Relaxed structures from a DFT study of a free-standing (10-10) film of 6 cation layers cut from wurtzite (P63mc) GaN; 2×1 cell, with 2 H2O taken up on each face per 33 Å² cell

They can include metastable forms, forms that only their symmetry keeps from distorting, and reference structures, such as a clean host or a free molecule. Many lattices were held, and may come from another functional. Learned potentials proposed many of the starting structures, and made any amorphous part.

A film (24 Ga, 8 H, 24 N and 4 O atoms), relaxed in r2SCAN+rVV10:
60
Lattice="6.3693 0 0 0 5.1883 0 0 0 33" pbc="T T F"
H 0.711 4.505 6.986
H 3.895 4.505 6.986
O 3.052 4.452 7.455
O 6.237 4.451 7.456
H 3.176 2.337 8.255
H 6.36 2.337 8.255
Ga 0.002 5.166 9.133
Ga 3.186 5.166 9.133
N 0.004 1.932 9.198
N 3.188 1.932 9.198
Ga 1.595 2.622 10.075
Ga 4.78 2.622 10.075
N 1.596 4.56 10.075
N 4.781 4.56 10.075
Ga 1.594 0.014 11.906
Ga 4.779 0.014 11.906
N 1.594 1.969 11.905
N 4.778 1.969 11.905
Ga 0.001 2.61 12.827
Ga 3.186 2.61 12.827
N 0.002 4.564 12.827
N 3.187 4.564 12.827
Ga 0.002 0.015 14.663
Ga 3.186 0.015 14.663
N 0.002 1.969 14.663
N 3.186 1.969 14.663
Ga 1.594 2.609 15.582
Ga 4.779 2.609 15.582
N 1.594 4.563 15.582
N 4.779 4.563 15.582
Ga 1.594 0.014 17.419
Ga 4.779 0.014 17.419
N 1.594 1.968 17.418
N 4.778 1.968 17.418
Ga 0.001 2.608 18.337
Ga 3.186 2.608 18.337
N 0.002 4.562 18.337
N 3.186 4.562 18.337
Ga 0.002 0.014 20.174
Ga 3.186 0.014 20.174
N 0.001 1.968 20.173
N 3.186 1.968 20.173
Ga 1.593 2.607 21.094
Ga 4.778 2.607 21.094
N 1.594 4.562 21.096
N 4.779 4.562 21.096
Ga 1.593 0.029 22.926
Ga 4.777 0.029 22.925
N 1.592 1.967 22.926
N 4.776 1.967 22.926
N -0.001 4.527 23.803
N 3.184 4.527 23.802
Ga 0.001 2.572 23.868
Ga 3.186 2.572 23.868
H 0.012 4.932 24.746
H 3.197 4.932 24.746
O 0.135 1.858 25.545
O 3.321 1.858 25.545
H 2.477 1.911 26.014
H 5.661 1.911 26.014

A film (24 Ga, 8 H, 24 N and 4 O atoms), relaxed in r2SCAN+rVV10:
60
Lattice="6.3693 0 0 0 5.1883 0 0 0 33.3" pbc="T T F"
H 2.477 4.478 7.012
H 5.661 4.478 7.012
O 0.135 4.429 7.483
O 3.32 4.429 7.483
H 0.009 2.324 8.278
H 3.193 2.324 8.278
N 3.18 1.919 9.221
N 6.365 1.919 9.221
Ga 3.183 5.153 9.156
Ga 6.368 5.153 9.156
Ga 1.589 2.611 10.098
Ga 4.774 2.611 10.097
N 1.589 4.548 10.098
N 4.773 4.548 10.098
Ga 1.59 0.005 11.929
Ga 4.775 0.005 11.929
N 1.59 1.959 11.928
N 4.775 1.959 11.927
Ga 3.183 2.602 12.849
Ga 6.367 2.602 12.849
N 3.183 4.555 12.85
N 6.367 4.555 12.849
Ga 3.183 0.01 14.685
Ga 6.367 0.01 14.684
N 3.183 1.963 14.686
N 6.367 1.963 14.686
Ga 1.591 2.605 15.603
Ga 4.775 2.605 15.605
N 1.59 4.558 15.601
N 4.776 4.558 15.602
Ga 1.589 0.011 17.437
Ga 4.776 0.011 17.438
N 1.591 1.964 17.44
N 4.775 1.964 17.444
Ga 0 2.604 18.36
Ga 3.181 2.604 18.362
N 3.182 4.557 18.35
N 6.368 4.558 18.357
Ga 3.182 0.01 20.182
Ga 6.368 0.008 20.194
N 0.003 1.962 20.197
N 3.18 1.964 20.202
Ga 1.588 2.599 21.132
Ga 4.779 2.602 21.117
N 1.597 4.554 21.109
N 4.768 4.556 21.102
Ga 1.599 0.017 22.934
Ga 4.765 0.025 22.927
N 4.791 1.957 22.945
N 1.578 1.951 22.979
O 6.364 4.505 23.66
N 3.185 4.501 23.828
Ga 3.19 2.538 23.924
Ga 6.362 2.586 23.929
H 3.185 4.936 24.761
O 3.2 1.754 25.563
N 6.15 2.268 25.759
H 4.112 1.83 25.908
H 0.485 1.627 26.114
H 6.281 3.126 26.288

A film (24 Ga, 8 H, 24 N and 4 O atoms), relaxed in r2SCAN+rVV10:
60
Lattice="6.3693 0 0 0 5.1883 0 0 0 33.5" pbc="T T F"
H 3.278 0.535 6.993
H 2.693 4.226 7.145
H 5.443 4.408 7.36
N 3.403 4.857 7.509
O 6.353 4.324 7.709
H 6.368 2.318 8.511
Ga 6.363 5.107 9.348
Ga 3.191 5.156 9.342
N 6.368 1.881 9.444
O 3.189 1.886 9.612
Ga 1.584 2.582 10.339
Ga 4.788 2.593 10.346
N 1.606 4.517 10.291
N 4.761 4.525 10.325
Ga 1.596 5.158 12.14
N 1.586 1.925 12.163
N 4.785 1.928 12.169
Ga 4.774 5.162 12.154
Ga 0.001 2.567 13.09
Ga 3.185 2.565 13.078
N 0.004 4.521 13.068
N 3.181 4.52 13.073
N 0.001 1.924 14.922
N 3.185 1.924 14.915
Ga 0.002 5.158 14.908
Ga 3.183 5.158 14.911
Ga 1.594 2.564 15.835
Ga 4.776 2.564 15.836
N 1.592 4.518 15.829
N 4.778 4.518 15.827
N 1.594 1.923 17.671
N 4.777 1.924 17.673
Ga 1.592 5.158 17.665
Ga 4.779 5.158 17.665
Ga 0.002 2.563 18.59
Ga 3.184 2.564 18.593
N 0.001 4.518 18.585
N 3.185 4.518 18.578
N 0.005 1.925 20.427
N 3.182 1.926 20.432
Ga 0.001 5.158 20.422
Ga 3.185 5.161 20.41
Ga 4.782 2.566 21.346
N 1.6 4.519 21.337
N 4.771 4.521 21.331
Ga 1.59 2.563 21.36
N 1.581 1.921 23.209
N 4.795 1.929 23.175
Ga 1.602 5.175 23.161
Ga 4.768 5.186 23.155
O 6.367 4.479 23.888
N 3.188 4.474 24.056
Ga 3.193 2.511 24.152
Ga 6.366 2.56 24.158
H 3.188 4.91 24.989
O 3.205 1.729 25.791
N 6.155 2.261 25.991
H 4.114 1.813 26.14
H 0.496 1.631 26.356
H 6.28 3.128 26.507
